Relaxed surfaces of SnCd3Na2O6 (Fddd)

Miller indices refer to the conventional cell with roughly a = 6.5 Å, b = 9.3 Å, c = 19.7 Å. A slab's termination, or an adsorbate's site, needn't be the most stable one. Unless it was free, the lattice is the bulk crystal's, which may come from another functional.

A (010) slab (18 Cd, 12 Na, 36 O and 6 Sn atoms), relaxed in r2SCAN:
72
Lattice="6.5393 0 0 -3.2696 9.8873 0 0 0 26.9118" pbc="T T F"
Na 0.818 0.803 7.53
Na 4.087 4.141 7.53
O -0.632 5.993 7.542
O 2.266 8.838 7.542
Cd 4.142 0.893 7.613
O -0.817 2.472 7.59
Cd 0.763 4.05 7.613
O 2.283 5.948 7.63
O -0.648 8.883 7.63
Cd -2.452 7.415 7.723
Sn 0.817 7.415 7.816
O 2.452 2.472 7.865
O 0.817 7.415 9.848
O 3.943 0.975 9.926
Cd -0.817 2.472 9.894
O 0.961 3.969 9.926
O 0.954 0.98 9.995
Sn 2.452 2.472 9.95
O 3.95 3.964 9.995
Na -0.824 5.678 9.979
Cd 2.468 5.752 9.981
Cd -0.833 9.079 9.981
Na 2.459 9.153 9.979
O -2.452 7.415 10.158
O 2.452 2.472 12.059
Na 4.092 0.774 12.287
Cd 0.809 0.863 12.289
Cd 4.095 4.081 12.289
Na 0.813 4.17 12.287
O -0.953 5.94 12.322
O 2.586 5.943 12.263
Sn -2.452 7.415 12.294
Cd 0.817 7.415 12.315
O -0.952 8.888 12.263
O 2.587 8.891 12.322
O -0.817 2.472 12.521
O -2.452 7.415 14.391
O 0.682 0.996 14.59
O 4.221 1 14.649
Sn -0.817 2.472 14.618
Cd 2.452 2.472 14.597
O 0.683 3.944 14.649
O 4.222 3.948 14.59
Na 2.457 5.717 14.625
Cd -0.826 5.807 14.623
Cd 2.46 9.024 14.623
Na -0.822 9.114 14.625
O 0.817 7.415 14.853
O -0.817 2.472 16.753
Na 0.811 0.734 16.933
Cd 4.103 0.808 16.931
Cd 0.802 4.135 16.931
Na 4.094 4.21 16.933
O -0.681 5.924 16.917
O 2.316 8.907 16.917
O 2.308 5.918 16.985
Cd -2.452 7.415 17.018
Sn 0.817 7.415 16.962
O -0.674 8.913 16.985
O 2.452 2.472 17.063
O 0.817 7.415 19.047
Sn 2.452 2.472 19.096
Cd -0.817 2.472 19.189
O 3.918 1.005 19.282
O 0.987 3.939 19.282
Cd 2.507 5.837 19.299
O -2.452 7.415 19.321
Cd -0.872 8.994 19.299
O 1.003 1.05 19.37
O 3.901 3.894 19.37
Na -0.817 5.746 19.382
Na 2.452 9.085 19.382

A (103) slab (30 Cd, 20 Na, 60 O and 10 Sn atoms), relaxed in r2SCAN:
120
Lattice="9.3103 0 0 0 13.9275 0 0 0 24.5282" pbc="T T F"
O 8.02 2.247 7.484
Na 1.172 2.368 7.476
Na 3.483 4.658 7.516
O 8.404 6.935 7.497
O 5.945 9.21 7.484
Na 3.484 9.332 7.476
Na 1.173 11.622 7.516
O 5.562 13.898 7.497
O 1.489 0.051 7.581
Cd 8.13 0.078 7.628
O 3.626 2.085 7.616
Cd 5.834 2.299 7.594
Cd 8.168 4.608 7.645
O 3.167 7.014 7.581
Cd 5.835 7.042 7.628
O 1.029 9.049 7.616
Cd 8.131 9.263 7.594
Cd 5.797 11.572 7.645
O 1.09 4.883 7.669
O 3.565 11.847 7.669
Sn 3.516 0.015 7.763
O 5.897 4.795 7.798
Sn 1.14 6.978 7.763
O 8.069 11.759 7.798
O 1.166 6.96 9.817
O 3.489 13.924 9.817
Cd 1.158 0.041 9.903
Na 8.148 2.326 9.909
Cd 1.16 4.655 9.946
O 3.729 4.708 9.901
Sn 5.826 4.701 9.933
O 7.921 4.7 9.938
O 5.786 6.804 9.933
Cd 3.497 7.005 9.903
Na 5.818 9.29 9.909
Cd 3.495 11.618 9.946
O 0.926 11.671 9.901
O 6.044 11.663 9.938
Sn 8.139 11.665 9.933
O 8.18 13.768 9.933
Na 5.837 0.087 10.009
Cd 3.493 2.413 9.954
O 5.786 2.595 9.968
Na 8.128 7.051 10.009
Cd 1.162 9.376 9.954
O 8.18 9.559 9.968
O 1.207 2.384 10.153
O 3.448 9.348 10.153
O 5.854 4.674 12.044
O 8.111 11.637 12.044
Na 3.493 0.015 12.237
O 1.136 4.49 12.233
Cd 8.15 4.683 12.239
Na 1.162 6.979 12.237
O 3.519 11.454 12.233
Cd 5.816 11.647 12.239
Cd 8.15 0.089 12.289
O 1.136 0.282 12.295
Sn 1.173 2.386 12.264
O 3.276 2.386 12.264
Cd 5.804 2.386 12.264
O 8.383 2.386 12.264
Na 3.493 4.757 12.291
Cd 5.816 7.052 12.289
O 3.519 7.245 12.295
O 1.38 9.35 12.264
Sn 3.482 9.35 12.264
O 5.583 9.35 12.264
Cd 8.161 9.35 12.264
Na 1.162 11.72 12.291
O 5.854 0.098 12.484
O 8.111 7.062 12.484
O 1.207 2.388 14.375
O 3.448 9.352 14.375
Na 5.837 4.685 14.519
Na 8.128 11.649 14.519
Cd 1.16 0.117 14.582
O 3.729 0.064 14.627
Sn 5.826 0.07 14.595
O 7.921 0.072 14.59
O 5.786 2.177 14.56
Cd 3.493 2.359 14.574
Na 8.148 2.446 14.619
Cd 1.158 4.73 14.625
O 8.18 4.931 14.595
O 0.926 7.028 14.627
O 6.044 7.036 14.59
Sn 8.139 7.034 14.595
Cd 3.495 7.081 14.582
O 8.18 9.14 14.56
Cd 1.162 9.323 14.574
Na 5.818 9.41 14.619
Cd 3.497 11.694 14.625
O 5.786 11.895 14.595
O 3.489 4.776 14.712
O 1.166 11.739 14.712
O 8.069 6.94 16.73
O 5.897 13.904 16.73
Sn 3.516 4.757 16.765
Sn 1.14 11.721 16.765
Cd 8.168 0.164 16.883
Cd 5.834 2.473 16.934
O 3.626 2.687 16.913
O 1.489 4.721 16.947
Cd 8.13 4.694 16.9
O 3.565 6.852 16.859
Cd 5.797 7.128 16.883
Cd 8.131 9.436 16.934
O 1.029 9.65 16.913
O 3.167 11.685 16.947
Cd 5.835 11.657 16.9
O 1.09 13.816 16.859
Na 3.483 0.114 17.012
O 8.02 2.525 17.044
O 5.562 4.801 17.031
Na 1.173 7.077 17.012
O 5.945 9.489 17.044
O 8.404 11.765 17.031
Na 1.172 2.404 17.052
Na 3.484 9.367 17.052

A (001) slab (12 Cd, 8 Na, 24 O and 4 Sn atoms), relaxed in r2SCAN:
48
Lattice="5.6887 0 0 -1.9301 5.3512 0 0 0 33.0599" pbc="T T F"
Na -1.448 4.013 7.435
Cd 2.362 1.338 7.636
O 4.198 0.182 7.664
O 0.526 2.493 7.664
O 1.21 0.079 9.098
Sn -0.483 1.338 9.083
O 3.513 2.596 9.098
Cd 1.397 4.013 9.089
O 4.369 0.099 10.589
O 0.354 2.576 10.589
Na 2.362 1.338 10.838
Cd -1.448 4.013 10.758
Na 1.397 4.013 12.348
Cd -0.483 1.338 12.429
O 3.397 2.762 12.585
O -0.604 5.265 12.585
Cd 2.362 1.338 14.061
O 0.269 2.805 14.057
Sn -1.448 4.013 14.062
O 2.524 5.222 14.057
O 3.347 2.8 15.536
O -0.553 5.227 15.536
Cd 1.397 4.013 15.674
Na -0.483 1.338 15.76
Na 2.362 1.338 17.3
Cd -1.448 4.013 17.386
O 0.502 2.8 17.524
O 2.291 5.227 17.524
Cd -0.483 1.338 18.998
O 3.114 2.805 19.003
Sn 1.397 4.013 18.998
O -0.32 5.222 19.003
O 0.553 2.762 20.475
O 2.24 5.265 20.475
Cd 2.362 1.338 20.631
Na -1.448 4.013 20.712
Na -0.483 1.338 22.222
Cd 1.397 4.013 22.302
O 1.525 0.099 22.471
O 3.199 2.576 22.471
O 4.055 0.079 23.962
Sn 2.362 1.338 23.977
O 0.669 2.596 23.962
Cd -1.448 4.013 23.971
O 1.353 0.182 25.396
Cd -0.483 1.338 25.424
O 3.37 2.493 25.396
Na 1.397 4.013 25.625

A (102) slab (24 Cd, 16 Na, 48 O and 8 Sn atoms), relaxed in r2SCAN:
96
Lattice="9.3103 0 0 4.6552 11.8542 0 0 0 25.6768" pbc="T T F"
Na 10.36 6.357 7.445
O 7.985 6.114 7.467
O 3.701 6.135 7.641
Cd 5.881 6.234 7.58
O 5.532 4.017 8.001
Cd 8.16 4.125 8.062
O 10.783 4.223 8.069
Sn 3.498 4.187 8.263
Na 1.176 1.916 8.515
Cd 5.774 1.89 8.631
O 3.506 2.152 8.631
O 8.1 2.071 8.764
Na 8.114 11.685 8.815
O 10.577 11.526 8.872
Cd 12.793 11.583 8.993
O 5.753 11.45 9.066
O 3.836 9.389 9.259
O 7.891 9.463 9.379
Cd 10.284 9.473 9.384
Sn 5.86 9.46 9.539
Na 8.139 7.091 9.643
Cd 3.482 7.186 9.672
O 5.805 7.375 9.73
O 10.505 7.304 9.877
O 3.474 4.662 10.254
Cd 10.458 4.74 10.295
O 8.186 4.521 10.399
Na 5.839 4.769 10.399
O 10.247 2.497 10.847
Cd 3.474 2.449 10.905
O 6.049 2.48 10.867
Sn 8.147 2.485 10.864
Na 5.815 0.178 11.303
Cd 1.17 0.28 11.346
O 8.191 0.438 11.307
O 3.441 0.294 11.58
O 5.838 9.737 11.573
O 10.445 9.643 11.686
Cd 8.149 9.816 11.705
Na 12.786 9.888 11.699
O 3.275 7.557 12.001
O 8.393 7.559 12.026
Sn 10.489 7.577 12.017
Cd 5.773 7.51 12.07
Na 3.49 5.238 12.523
O 10.453 5.524 12.469
Cd 8.15 5.321 12.571
O 5.848 5.35 12.746
O 8.117 2.897 12.931
Cd 5.815 2.926 13.106
O 3.513 2.722 13.207
Na 10.475 3.009 13.154
Cd 8.192 0.737 13.607
O 1.38 0.69 13.676
Sn 3.477 0.67 13.659
O 5.573 0.688 13.65
Na 5.835 10.213 13.978
Cd 10.472 10.285 13.971
O 8.176 10.458 13.991
O 10.525 7.953 14.097
O 12.782 10.364 14.103
Cd 3.485 7.967 14.33
O 5.775 7.809 14.369
Na 8.151 8.068 14.374
O 3.719 5.749 14.83
Sn 5.819 5.762 14.812
O 7.917 5.767 14.81
Cd 10.491 5.798 14.772
Na 8.127 3.478 15.278
O 5.779 3.726 15.278
Cd 3.507 3.507 15.381
O 10.492 3.585 15.423
O 3.46 0.943 15.8
O 8.161 0.872 15.947
Cd 1.173 1.061 16.005
Na 5.826 1.156 16.034
Sn 12.76 10.641 16.138
Cd 8.337 10.628 16.293
O 10.729 10.638 16.297
O 5.474 10.712 16.418
O 3.558 8.651 16.611
Cd 5.828 8.518 16.684
O 8.043 8.575 16.804
O 5.866 6.175 16.912
Na 10.507 8.416 16.862
O 10.459 6.095 17.046
Cd 8.191 6.356 17.046
Na 3.48 6.331 17.162
Sn 10.467 4.06 17.414
O 3.183 4.024 17.608
Cd 5.805 4.122 17.615
O 8.434 4.23 17.676
O 0.954 2.112 18.036
Cd 8.084 2.013 18.096
Na 3.605 1.89 18.232
O 5.981 2.133 18.209
